Relaxed structures from a DFT study of these cases:
- tetrakis(dimethylamido)zirconium adsorbed on methylated amorphous SiO2 (a model of SiOCH), with 2.8 Si-CH3 and 1.4 OH per nm²
- the reaction O-H* + Zr(NMe2)4 → O-Zr(NMe2)3* + HNMe2 (Zr(NMe2)4 = tetrakis(dimethylamido)zirconium) on methylated amorphous SiO2 (a model of SiOCH), with 2.8 Si-CH3 and 1.4 OH per nm²

They can include metastable forms and reference structures, such as a clean host or a free molecule. Learned potentials proposed many of the starting structures, and made any amorphous part.

A slab (C12H44N4O56Si29Zr), relaxed in r2SCAN+rVV10 with the first 34 atoms held:
146
Lattice="12.0481 0 0 -0.1842 12.0409 0 0 0 32.5" pbc="T T F"
H 6.495 8.504 6
H 1.397 2.37 6.221
H 5.891 4.253 6.189
H 11.44 11.547 6.236
O 0.269 11.59 6.618
O 0.771 2.226 6.933
O 8.161 3.645 7.092
H 10.634 4.226 7.212
Si 6.606 3.958 7.436
Si 6.571 8.685 7.449
Si 0.771 0.764 7.654
O 7.192 10.182 7.744
H 2.94 4.14 7.884
Si 9.444 3.98 8.027
O 5.941 2.668 8.148
O 7.549 7.546 8.092
O 5.076 8.57 8.086
O 2.237 0.405 8.21
O 6.488 5.182 8.481
O 9.145 0.083 8.704
O 11.695 0.874 8.784
O 9.067 5.368 8.81
O 3.884 10.753 8.875
O 9.703 2.679 8.951
Si 7.654 6.183 8.968
Si 7.948 10.878 9
Si 3.326 0.06 9.346
Si 10.2 1.178 9.301
Si 4.285 9.267 9.312
O 8.806 9.659 9.647
O 2.968 8.441 9.835
O 6.863 11.426 10.101
O 5.329 9.28 10.562
O 2.308 11.819 10.685
Si 3.002 4.292 9.333
O 3.017 5.889 9.466
O 4.473 1.159 9.659
Si 5.364 2.512 9.67
O 4.367 3.733 9.992
O 1.778 3.61 10.159
O 7.321 6.453 10.522
Si 2.849 7.021 10.573
O 6.518 2.615 10.821
O 10.304 1.063 10.896
Si 9.199 9.499 11.22
O 1.401 6.787 11.27
O 10.66 10.069 11.525
O 11.715 3.198 11.599
O 4.128 7.035 11.585
Si 1.279 3.308 11.674
O 9.029 7.979 11.719
Si 7.085 11.479 11.712
O 9.023 3.159 11.823
Si 4.976 8.395 11.916
Si 10.419 2.284 11.958
Si 7.576 2.421 12.042
Si 7.696 7.086 11.952
Si 2.009 0.301 12.129
O 7.917 0.85 12.1
O 8.152 10.349 12.099
O 1.991 1.94 12.23
O 0.313 11.873 12.341
O 6.414 7.941 12.508
O 1.659 4.577 12.653
Si 1.148 6.134 12.738
O 5.838 11.279 12.722
Si 11.414 10.668 12.824
O 4.006 9.244 12.89
O 8.048 5.975 13.05
O 11.688 6.156 13.345
O 0.268 9.41 13.319
O 2.737 11.613 13.254
O 10.586 1.752 13.431
O 7.082 2.788 13.545
O 1.926 7.197 13.711
H 9.233 3.842 13.897
O 10.432 11.307 13.945
Si 3.373 10.29 13.958
Si 1.143 8.504 14.337
H 7.128 9.112 14.395
Si 5.986 11.24 14.38
Si 8.509 5.806 14.603
O 9.132 4.299 14.741
Si 10.396 0.71 14.772
H 0.233 2.047 14.766
H 8.281 10.382 14.773
O 6.353 0.694 14.925
Si 7.39 1.942 14.947
Si 11.331 6.493 14.934
O 2.286 9.506 14.886
C 7.26 10.043 14.945
O 4.54 10.763 14.949
O 9.742 6.815 14.995
O 8.871 1.28 15.078
H 2.317 1.408 15.086
O 11.855 1.437 15.377
O 0.093 7.859 15.389
H 2.995 2.991 15.516
H 6.223 5.581 15.462
H 6.841 7.228 15.629
C 7.1 6.172 15.724
H 11.407 4.19 15.78
C 2.784 1.976 15.891
H 0.949 4.977 15.866
C 11.923 5.121 16.011
H 7.116 9.837 16.007
H 10.318 9.863 15.963
H -0.133 10.611 16.023
H 3.756 1.499 16.088
H 5.914 3.33 16.298
C 6.903 2.892 16.446
C 10.936 10.579 16.509
N 10.33 11.928 16.533
H 7.597 3.677 16.725
H 7.349 5.986 16.769
H 8.349 11.255 16.956
N 1.953 1.998 17.072
H 11.767 5.349 17.067
H 9.812 2.98 17.209
H 6.819 2.184 17.275
C 9.133 11.881 17.387
H 8.908 0.837 17.533
H 11.085 10.212 17.527
Zr 0.102 1.231 17.56
H 2.85 3.718 17.928
H 2.497 11.551 17.957
C 2.624 2.668 18.167
C 9.965 3.201 18.273
H 3.574 2.172 18.42
H 10.073 4.294 18.354
H 1.666 10.059 18.433
H 9.393 11.466 18.366
C 1.864 11.103 18.725
N 11.114 2.499 18.8
H 9.039 2.925 18.8
N 0.641 11.862 18.877
H 2.005 2.666 19.07
H 2.433 11.071 19.666
H 11.569 10.278 19.755
C 11.865 11.325 19.94
H 10.953 11.915 20.065
C 11.375 2.835 20.181
H 11.621 3.9 20.304
H 0.164 2.247 20.565
H 10.501 2.627 20.816
H 0.353 11.337 20.901

A slab (C12H44N4O56Si29Zr), relaxed in r2SCAN+rVV10 with the first 34 atoms held:
146
Lattice="12.0481 0 0 -0.1842 12.0409 0 0 0 32.5" pbc="T T F"
H 6.495 8.504 6
H 1.397 2.37 6.221
H 5.891 4.253 6.189
H 11.44 11.547 6.236
O 0.269 11.59 6.618
O 0.771 2.226 6.933
O 8.161 3.645 7.092
H 10.634 4.226 7.212
Si 6.606 3.958 7.436
Si 6.571 8.685 7.449
Si 0.771 0.764 7.654
O 7.192 10.182 7.744
H 2.94 4.14 7.884
Si 9.444 3.98 8.027
O 5.941 2.668 8.148
O 7.549 7.546 8.092
O 5.076 8.57 8.086
O 2.237 0.405 8.21
O 6.488 5.182 8.481
O 9.145 0.083 8.704
O 11.695 0.874 8.784
O 9.067 5.368 8.81
O 3.884 10.753 8.875
O 9.703 2.679 8.951
Si 7.654 6.183 8.968
Si 7.948 10.878 9
Si 3.326 0.06 9.346
Si 10.2 1.178 9.301
Si 4.285 9.267 9.312
O 8.806 9.659 9.647
O 2.968 8.441 9.835
O 6.863 11.426 10.101
O 5.329 9.28 10.562
O 2.308 11.819 10.685
Si 2.996 4.304 9.345
O 3.006 5.897 9.522
O 4.478 1.155 9.661
Si 5.368 2.509 9.681
O 4.366 3.729 9.993
O 1.761 3.637 10.166
O 7.308 6.48 10.503
Si 2.84 7.043 10.62
O 10.334 1.076 10.903
O 6.507 2.588 10.868
Si 9.164 9.512 11.24
O 1.422 6.851 11.37
O 10.626 10.112 11.524
O 11.689 3.267 11.61
O 4.124 7.06 11.631
Si 1.264 3.365 11.691
O 9.05 7.978 11.717
Si 6.993 11.444 11.718
O 9.007 3.075 11.936
Si 7.727 7.071 11.936
Si 5.032 8.376 11.919
Si 10.46 2.283 11.973
Si 2.065 0.339 12.13
O 7.906 0.771 12.107
Si 7.543 2.332 12.104
O 8.022 10.276 12.121
O 1.933 1.962 12.196
O 6.456 7.916 12.521
O 0.461 11.743 12.498
O 5.612 11.411 12.56
O 1.682 4.617 12.666
Si 1.164 6.176 12.835
Si 11.478 10.546 12.836
O 8.066 5.887 12.947
O 4.165 9.315 12.924
O 3.051 11.827 13.107
O 0.246 9.24 13.291
O 10.759 1.711 13.438
O 11.685 6.115 13.382
Si 4.31 10.863 13.366
O 7.044 2.623 13.63
H 9.231 3.821 13.586
O 1.902 7.212 13.87
O 10.439 11.149 13.934
Si 10.345 0.596 14.548
O 9.232 4.177 14.488
Si 8.503 5.638 14.497
Si 1.057 8.501 14.502
O 8.776 0.858 14.854
H 3.126 1.092 14.952
Si 7.477 1.829 15.028
Si 11.25 6.409 14.961
O 9.647 6.688 14.988
H 7.525 10.15 14.979
O 4.486 10.861 14.993
H 1.594 1.956 15.129
O 6.23 0.82 15.335
H 6.22 5.168 15.274
H 6.65 6.87 15.332
O 1.903 9.599 15.267
O -0.073 7.793 15.442
H 4.176 8.253 15.371
C 7.017 5.862 15.541
C 2.446 1.526 15.682
H 11.463 4.065 15.707
O 11.168 0.784 15.913
H 0.04 0.461 16.021
C 7.109 10.238 15.988
Si 5.699 11.417 15.957
H 2.958 2.392 16.138
H 0.861 5.021 16.084
C 11.816 5.036 16.054
H 3.634 6.862 16.315
H 6.789 9.246 16.31
C 4.195 7.812 16.369
C 7.645 2.807 16.581
H 8.512 3.458 16.599
H 7.216 5.792 16.61
H 5.234 7.537 16.606
H 7.918 10.573 16.641
N 2.018 0.552 16.679
H 6.748 3.38 16.811
Zr 2.664 10.533 16.885
H 4.487 1.575 17.14
H 11.465 5.186 17.078
H 0.675 2.047 17.371
H 7.773 2.062 17.372
N 3.652 8.703 17.369
N 4.873 11.604 17.512
H 0.564 8.746 17.713
C 1.381 1.3 17.759
C 4.85 0.96 17.956
H 5.783 1.385 18.338
H 5.705 9.834 18.332
H 0.828 0.635 18.419
H 2.114 1.865 18.364
N 1.616 10.33 18.624
C 5.484 10.852 18.632
H 3.264 7.108 18.696
C 3.788 8.078 18.661
C 0.655 9.245 18.681
H 4.113 0.98 18.76
H 4.842 7.86 18.918
H 11.704 9.615 18.956
H 6.399 11.348 18.975
H 0.945 8.484 19.421
H 3.378 8.709 19.451
H 4.783 10.81 19.469
H 2.5 11.794 19.841
C 1.789 10.966 19.904
H 0.846 11.381 20.292
H 2.161 10.257 20.661

A slab (C12H44N4O56Si29Zr), relaxed in r2SCAN+rVV10 with the first 34 atoms held:
146
Lattice="12.0481 0 0 -0.1842 12.0409 0 0 0 32.5" pbc="T T F"
H 6.495 8.504 6
H 1.397 2.37 6.221
H 5.891 4.253 6.189
H 11.44 11.547 6.236
O 0.269 11.59 6.618
O 0.771 2.226 6.933
O 8.161 3.645 7.092
H 10.634 4.226 7.212
Si 6.606 3.958 7.436
Si 6.571 8.685 7.449
Si 0.771 0.764 7.654
O 7.192 10.182 7.744
H 2.94 4.14 7.884
Si 9.444 3.98 8.027
O 5.941 2.668 8.148
O 7.549 7.546 8.092
O 5.076 8.57 8.086
O 2.237 0.405 8.21
O 6.488 5.182 8.481
O 9.145 0.083 8.704
O 11.695 0.874 8.784
O 9.067 5.368 8.81
O 3.884 10.753 8.875
O 9.703 2.679 8.951
Si 7.654 6.183 8.968
Si 7.948 10.878 9
Si 3.326 0.06 9.346
Si 10.2 1.178 9.301
Si 4.285 9.267 9.312
O 8.806 9.659 9.647
O 2.968 8.441 9.835
O 6.863 11.426 10.101
O 5.329 9.28 10.562
O 2.308 11.819 10.685
Si 3.017 4.299 9.329
O 3.018 5.894 9.465
O 4.473 1.164 9.662
Si 5.366 2.515 9.669
O 4.384 3.746 9.99
O 1.804 3.599 10.146
O 7.308 6.461 10.517
Si 2.85 7.022 10.577
O 6.532 2.63 10.811
O 10.325 1.089 10.902
Si 9.199 9.486 11.216
O 1.406 6.783 11.282
O 11.727 3.267 11.527
O 10.673 10.034 11.501
O 4.133 7.035 11.584
Si 1.298 3.313 11.66
O 9.019 7.97 11.718
Si 7.092 11.474 11.714
Si 10.464 2.342 11.918
O 9.037 3.166 11.854
Si 4.97 8.401 11.919
Si 7.581 2.418 12.032
Si 7.677 7.091 11.952
Si 1.999 0.291 12.13
O 7.936 0.852 12.054
O 8.166 10.35 12.099
O 1.964 1.925 12.207
O 0.311 11.83 12.336
O 6.41 7.962 12.517
O 1.695 4.568 12.639
Si 1.163 6.113 12.746
O 5.861 11.284 12.745
Si 11.424 10.615 12.808
O 3.989 9.248 12.882
O 8.01 5.968 13.039
O 0.26 9.359 13.316
O 2.73 11.604 13.254
O 10.752 1.838 13.405
O 11.706 6.11 13.357
O 7.078 2.761 13.537
H 9.229 3.885 13.745
O 1.938 7.172 13.724
O 10.408 11.259 13.91
Si 3.352 10.28 13.962
Si 1.137 8.467 14.348
Si 5.96 11.263 14.409
Si 10.344 0.735 14.52
O 9.171 4.274 14.627
Si 8.51 5.769 14.577
H 7.053 9.126 14.707
H 8.267 10.4 14.73
O 8.772 0.997 14.819
O 6.223 0.742 14.939
H 3.186 1.67 14.897
Si 7.394 1.867 14.905
Si 11.315 6.449 14.94
O 2.269 9.487 14.889
O 9.727 6.795 14.966
O 4.522 10.738 14.953
C 7.262 10.139 15.052
H 1.429 1.768 15.183
H 6.234 5.482 15.432
O 0.085 7.814 15.392
C 2.409 1.995 15.601
H 2.494 3.089 15.695
C 7.111 6.057 15.732
H 6.841 7.115 15.711
O 11.258 1.024 15.789
H 11.465 4.12 15.752
H 0.892 5.047 16.08
C 11.848 5.092 16.062
H 7.226 10.145 16.145
C 7.274 2.774 16.497
H 6.386 3.404 16.543
H 10.708 10.161 16.476
H 11.449 0.411 16.585
H 8.154 3.378 16.698
H 7.364 5.8 16.761
H 0.387 9.969 16.799
N 2.568 1.35 16.885
H 4.688 1.254 16.863
H 11.513 5.286 17.084
H 7.182 2.019 17.282
C 11.477 10.217 17.261
C 3.864 1.636 17.478
H 4.013 2.717 17.627
H 4.276 10.899 17.615
H 3.799 9.211 17.762
N 11.54 11.539 17.875
H 11.254 9.432 17.995
H 9.443 11.832 17.954
Zr 1.633 0.215 18.287
C 3.854 10.167 18.304
H 3.961 1.169 18.474
C 10.323 11.838 18.615
N 2.548 10.585 18.764
H 1.725 3.246 18.95
H 10.577 0.784 19.074
H 4.556 10.031 19.142
H 1.862 8.623 19.153
H 10.139 11.098 19.407
C 1.947 9.605 19.642
N 1.341 1.427 19.922
C 1.494 2.866 19.947
H 0.933 9.905 19.932
H 0.573 3.361 20.29
H 2.301 3.179 20.629
H 2.527 9.464 20.567
C 1.047 0.898 21.236
H 0.759 11.851 21.206
H 0.106 1.308 21.634
H 1.84 1.134 21.962

A slab (C12H44N4O56Si29Zr), relaxed in r2SCAN+rVV10 with the first 34 atoms held:
146
Lattice="12.0481 0 0 -0.1842 12.0409 0 0 0 32.5" pbc="T T F"
H 6.495 8.504 6
H 1.397 2.37 6.221
H 5.891 4.253 6.189
H 11.44 11.547 6.236
O 0.269 11.59 6.618
O 0.771 2.226 6.933
O 8.161 3.645 7.092
H 10.634 4.226 7.212
Si 6.606 3.958 7.436
Si 6.571 8.685 7.449
Si 0.771 0.764 7.654
O 7.192 10.182 7.744
H 2.94 4.14 7.884
Si 9.444 3.98 8.027
O 5.941 2.668 8.148
O 7.549 7.546 8.092
O 5.076 8.57 8.086
O 2.237 0.405 8.21
O 6.488 5.182 8.481
O 9.145 0.083 8.704
O 11.695 0.874 8.784
O 9.067 5.368 8.81
O 3.884 10.753 8.875
O 9.703 2.679 8.951
Si 7.654 6.183 8.968
Si 7.948 10.878 9
Si 3.326 0.06 9.346
Si 10.2 1.178 9.301
Si 4.285 9.267 9.312
O 8.806 9.659 9.647
O 2.968 8.441 9.835
O 6.863 11.426 10.101
O 5.329 9.28 10.562
O 2.308 11.819 10.685
Si 3.017 4.299 9.329
O 3.019 5.895 9.458
O 4.471 1.163 9.661
Si 5.366 2.513 9.668
O 4.384 3.744 9.99
O 1.802 3.609 10.152
O 7.315 6.462 10.518
Si 2.853 7.02 10.573
O 6.538 2.618 10.799
O 10.322 1.089 10.905
Si 9.199 9.492 11.217
O 1.406 6.786 11.275
O 11.725 3.257 11.531
O 10.66 10.074 11.507
O 4.139 7.023 11.576
Si 1.293 3.318 11.665
O 9.03 7.974 11.717
Si 7.085 11.467 11.714
Si 10.459 2.338 11.931
O 9.032 3.159 11.853
Si 4.975 8.39 11.912
Si 7.577 2.413 12.03
Si 7.689 7.091 11.952
Si 2.006 0.3 12.13
O 7.924 0.844 12.077
O 8.157 10.342 12.1
O 1.977 1.935 12.208
O 0.316 11.854 12.358
O 6.415 7.956 12.514
O 1.674 4.579 12.648
Si 1.146 6.127 12.74
O 5.848 11.252 12.731
Si 11.396 10.659 12.821
O 3.976 9.227 12.867
O 8.027 5.969 13.039
O 2.753 11.609 13.241
O 11.686 6.147 13.345
O 0.22 9.391 13.331
O 10.742 1.861 13.429
O 7.052 2.773 13.519
O 1.915 7.193 13.718
H 9.218 3.871 13.829
Si 3.361 10.272 13.94
O 10.389 11.309 13.927
Si 1.115 8.489 14.334
Si 5.967 11.237 14.394
Si 10.345 0.785 14.585
Si 8.489 5.789 14.592
H 7.146 9.133 14.644
O 9.113 4.282 14.697
H 8.294 10.46 14.753
O 6.224 0.717 14.9
O 8.773 1.103 14.896
Si 7.342 1.895 14.903
H 2.782 2.028 14.871
Si 11.304 6.472 14.935
O 2.249 9.514 14.865
O 4.535 10.695 14.943
O 9.716 6.807 14.975
C 7.293 10.14 15.034
H 6.202 5.54 15.425
O 0.066 7.85 15.393
H 2.102 0.543 15.525
H 6.805 7.185 15.643
H 11.434 4.145 15.726
C 7.074 6.129 15.713
C 2.7 1.428 15.79
O 11.242 0.942 15.873
H 3.707 1.07 16.049
H 0.904 5.02 15.976
C 11.863 5.102 16.021
H 7.222 10.103 16.125
H 0.108 10.754 16.223
H 5.97 3.281 16.325
C 6.965 2.84 16.429
H 2.993 4.008 16.457
H 7.676 3.618 16.674
H 7.31 5.917 16.756
N 2.07 2.156 16.868
H 11.595 5.285 17.065
H 9.559 2.208 17.195
N 0.098 10.854 17.237
H 10.044 10.932 17.218
H 6.92 2.131 17.259
C 2.817 3.309 17.291
H 2.152 10.434 17.449
H 1.102 9.001 17.534
H 10.706 9.299 17.467
Zr 0.412 1.216 17.571
H 3.805 3.03 17.69
C 10.838 10.361 17.7
H 9.683 3.863 17.803
C 1.195 10.056 17.808
C 9.813 2.801 18.071
H 2.278 3.848 18.074
N 11.164 2.525 18.501
H 10.775 10.496 18.781
H 3.286 0.853 18.86
H 9.08 2.582 18.865
H 1.166 10.157 18.89
N 1.272 0.686 19.419
H 11.43 4.398 19.443
C 2.68 0.549 19.716
C 11.5 3.321 19.663
H 0.465 3.103 20.001
H 2.774 11.553 19.974
H 11.462 0.417 20.36
H 10.81 3.125 20.5
C 0.48 0.266 20.552
H 2.973 1.171 20.578
H 0.449 11.243 20.811
H 0.734 0.84 21.459

A slab (C12H44N4O56Si29Zr), relaxed in r2SCAN+rVV10 with the first 34 atoms held:
146
Lattice="12.0481 0 0 -0.1842 12.0409 0 0 0 32.5" pbc="T T F"
H 6.495 8.504 6
H 1.397 2.37 6.221
H 5.891 4.253 6.189
H 11.44 11.547 6.236
O 0.269 11.59 6.618
O 0.771 2.226 6.933
O 8.161 3.645 7.092
H 10.634 4.226 7.212
Si 6.606 3.958 7.436
Si 6.571 8.685 7.449
Si 0.771 0.764 7.654
O 7.192 10.182 7.744
H 2.94 4.14 7.884
Si 9.444 3.98 8.027
O 5.941 2.668 8.148
O 7.549 7.546 8.092
O 5.076 8.57 8.086
O 2.237 0.405 8.21
O 6.488 5.182 8.481
O 9.145 0.083 8.704
O 11.695 0.874 8.784
O 9.067 5.368 8.81
O 3.884 10.753 8.875
O 9.703 2.679 8.951
Si 7.654 6.183 8.968
Si 7.948 10.878 9
Si 3.326 0.06 9.346
Si 10.2 1.178 9.301
Si 4.285 9.267 9.312
O 8.806 9.659 9.647
O 2.968 8.441 9.835
O 6.863 11.426 10.101
O 5.329 9.28 10.562
O 2.308 11.819 10.685
Si 3.013 4.302 9.328
O 3.023 5.898 9.458
O 4.475 1.162 9.663
Si 5.365 2.516 9.668
O 4.374 3.741 9.991
O 1.789 3.62 10.146
O 7.304 6.469 10.514
Si 2.854 7.021 10.575
O 6.539 2.645 10.799
O 10.324 1.088 10.906
Si 9.196 9.491 11.219
O 1.41 6.782 11.279
O 10.664 10.052 11.511
O 11.728 3.247 11.552
O 4.136 7.03 11.582
Si 1.298 3.315 11.661
O 9.017 7.974 11.721
Si 7.083 11.473 11.715
Si 10.468 2.321 11.946
O 9.043 3.153 11.888
Si 7.672 7.097 11.949
Si 4.969 8.4 11.917
O 7.924 0.856 12.04
Si 7.573 2.42 12.03
Si 2.006 0.293 12.128
O 8.16 10.353 12.101
O 1.987 1.93 12.187
O 0.312 11.848 12.338
O 6.408 7.968 12.519
O 1.68 4.569 12.649
Si 1.15 6.118 12.742
O 5.853 11.285 12.747
Si 11.427 10.629 12.814
O 3.977 9.244 12.868
O 7.989 5.961 13.027
O 11.684 6.133 13.332
O 0.274 9.371 13.299
O 2.729 11.603 13.256
O 10.767 1.818 13.441
O 7.04 2.764 13.524
H 9.199 3.891 13.733
O 1.921 7.165 13.734
O 10.433 11.266 13.938
Si 3.349 10.27 13.956
Si 1.127 8.473 14.345
Si 5.945 11.269 14.414
Si 10.297 0.725 14.552
H 1.285 1.529 14.571
O 9.148 4.278 14.618
Si 8.486 5.772 14.566
H 7.03 9.14 14.733
H 8.258 10.4 14.721
O 8.712 0.974 14.753
O 6.166 0.754 14.936
Si 7.351 1.863 14.888
Si 11.282 6.479 14.911
O 9.694 6.813 14.937
O 2.271 9.475 14.884
O 4.517 10.714 14.952
H 2.946 1.721 15.145
C 7.255 10.157 15.059
H 1.786 3.062 15.27
C 1.9 1.979 15.361
H 6.211 5.49 15.423
O 0.053 7.838 15.377
H 11.38 4.151 15.694
C 7.091 6.059 15.727
H 6.825 7.118 15.718
O 10.979 0.948 15.974
H 0.84 5.04 16.036
C 11.797 5.105 16.018
H 1.073 11.524 16.086
H 11.909 1.225 16.235
H 3.954 4.618 16.208
H 7.235 10.18 16.152
C 7.271 2.772 16.479
H 6.413 3.441 16.515
N 1.477 1.509 16.674
H 8.174 3.343 16.677
H 2.68 11.936 16.706
C 1.791 0.09 16.831
H 7.346 5.789 16.753
H 11.473 5.288 17.046
H 4.013 3.084 17.082
H 2.487 6.451 17.114
C 3.898 4.17 17.213
H 7.146 2.026 17.268
H 10.305 2.414 17.77
H 4.771 4.522 17.784
H 1.304 11.777 17.818
N 2.652 4.486 17.878
C 2.477 5.906 18.07
Zr 1.532 2.829 18.321
H 9.812 3.982 18.441
H 1.522 6.114 18.557
C 10.353 3.046 18.657
H 3.277 6.333 18.692
N 11.723 3.308 19.023
H 4.438 2.488 19.447
H 9.805 2.543 19.468
N 2.49 1.793 19.816
H 4.356 0.83 20.066
C 3.9 1.83 20.133
H 11.379 5.133 20.054
C 11.84 4.144 20.201
H 0.692 0.932 20.483
H 0.848 4.316 20.457
C 1.76 0.93 20.722
H 1.93 11.931 20.664
H 11.37 3.684 21.083
H 4.078 2.199 21.155
H 1.869 1.252 21.769

A slab (C12H44N4O56Si29Zr), relaxed in r2SCAN+rVV10 with the first 34 atoms held:
146
Lattice="12.0481 0 0 -0.1842 12.0409 0 0 0 32.5" pbc="T T F"
H 6.495 8.504 6
H 1.397 2.37 6.221
H 5.891 4.253 6.189
H 11.44 11.547 6.236
O 0.269 11.59 6.618
O 0.771 2.226 6.933
O 8.161 3.645 7.092
H 10.634 4.226 7.212
Si 6.606 3.958 7.436
Si 6.571 8.685 7.449
Si 0.771 0.764 7.654
O 7.192 10.182 7.744
H 2.94 4.14 7.884
Si 9.444 3.98 8.027
O 5.941 2.668 8.148
O 7.549 7.546 8.092
O 5.076 8.57 8.086
O 2.237 0.405 8.21
O 6.488 5.182 8.481
O 9.145 0.083 8.704
O 11.695 0.874 8.784
O 9.067 5.368 8.81
O 3.884 10.753 8.875
O 9.703 2.679 8.951
Si 7.654 6.183 8.968
Si 7.948 10.878 9
Si 3.326 0.06 9.346
Si 10.2 1.178 9.301
Si 4.285 9.267 9.312
O 8.806 9.659 9.647
O 2.968 8.441 9.835
O 6.863 11.426 10.101
O 5.329 9.28 10.562
O 2.308 11.819 10.685
Si 2.953 4.299 9.345
O 2.93 5.89 9.524
O 4.466 1.164 9.654
Si 5.339 2.524 9.664
O 4.33 3.737 9.982
O 1.725 3.614 10.17
O 7.29 6.489 10.496
Si 2.823 7.046 10.62
O 6.48 2.626 10.831
O 10.315 1.075 10.906
Si 9.164 9.521 11.261
O 1.412 6.891 11.394
O 4.125 7.031 11.605
O 11.67 3.228 11.663
Si 1.245 3.346 11.703
O 9.019 7.985 11.723
O 10.635 10.063 11.655
Si 6.981 11.46 11.709
O 8.962 3.107 11.898
Si 7.696 7.077 11.932
Si 5.008 8.365 11.902
Si 10.395 2.288 11.972
Si 2.077 0.328 12.147
O 7.872 0.807 12.072
Si 7.497 2.363 12.068
O 8.031 10.313 12.126
O 1.944 1.958 12.217
O 6.429 7.923 12.523
O 5.566 11.422 12.469
O 0.443 11.777 12.517
O 1.64 4.62 12.659
Si 1.124 6.18 12.832
O 4.091 9.307 12.848
O 8.018 5.876 12.928
Si 11.484 10.583 12.947
O 3.04 11.81 13.162
O 11.625 6.143 13.328
Si 4.327 10.831 13.341
O 10.572 1.724 13.464
O 0.341 9.381 13.52
O 6.946 2.661 13.569
H 9.138 3.793 13.61
O 1.857 7.165 13.918
O 10.433 11.21 14.037
Si 10.079 0.624 14.549
O 9.118 4.157 14.507
Si 8.415 5.628 14.487
Si 1.064 8.434 14.645
O 8.476 0.742 14.749
Si 11.174 6.37 14.914
O 4.702 10.673 14.896
Si 7.243 1.812 14.967
O 9.576 6.661 14.97
O 5.875 0.972 15.24
H 6.115 5.203 15.219
H 6.574 6.9 15.319
H 2.722 0.343 15.5
H 11.425 3.984 15.467
C 6.918 5.881 15.511
O 11.892 7.727 15.461
O 2.007 9.3 15.591
C 11.743 4.926 15.913
O 10.694 0.992 16.004
H 0.787 4.943 15.975
H 11.646 0.965 16.117
Si 5.255 11.666 16.055
H 4.63 8.096 16.188
H 3.418 1.789 16.256
H 7.358 10.464 16.3
C 3.04 0.777 16.449
C 7.512 2.757 16.528
H 8.477 3.251 16.584
H 7.106 5.784 16.58
H 6.718 3.484 16.697
H 11.355 4.967 16.934
C 6.69 10.986 16.99
H 0.098 11.181 16.978
H 2.18 0.851 17.116
H 6.13 8.297 17.097
N 3.87 11.957 17.082
C 5.072 8.015 17.188
H 7.455 2.025 17.339
H 5.053 6.953 17.476
H 7.271 11.783 17.458
Zr 2.507 9.509 17.551
H 6.372 10.291 17.763
H 1.679 5.762 18.095
H 11.685 7.058 18.139
N 4.362 8.848 18.133
C 0.132 11.376 18.056
H 0.252 0.426 18.21
C 4.381 0.428 18.42
H 4.817 1.437 18.385
H 3.228 6.55 18.428
N 1.58 7.854 18.387
H 11.74 8.782 18.491
H 11.256 10.952 18.481
N 1.321 10.805 18.636
C 2.166 6.564 18.67
C 0.169 7.828 18.715
H 4.901 11.8 18.916
H 3.468 0.472 19.016
C 4.875 8.725 19.474
H 5.919 9.067 19.554
H 2.058 6.298 19.735
H 0.01 7.604 19.782
H 4.853 7.681 19.827
C 1.32 10.884 20.076
H 4.281 9.32 20.173
H 1.313 11.926 20.434
H 0.44 10.384 20.511
H 2.209 10.403 20.493
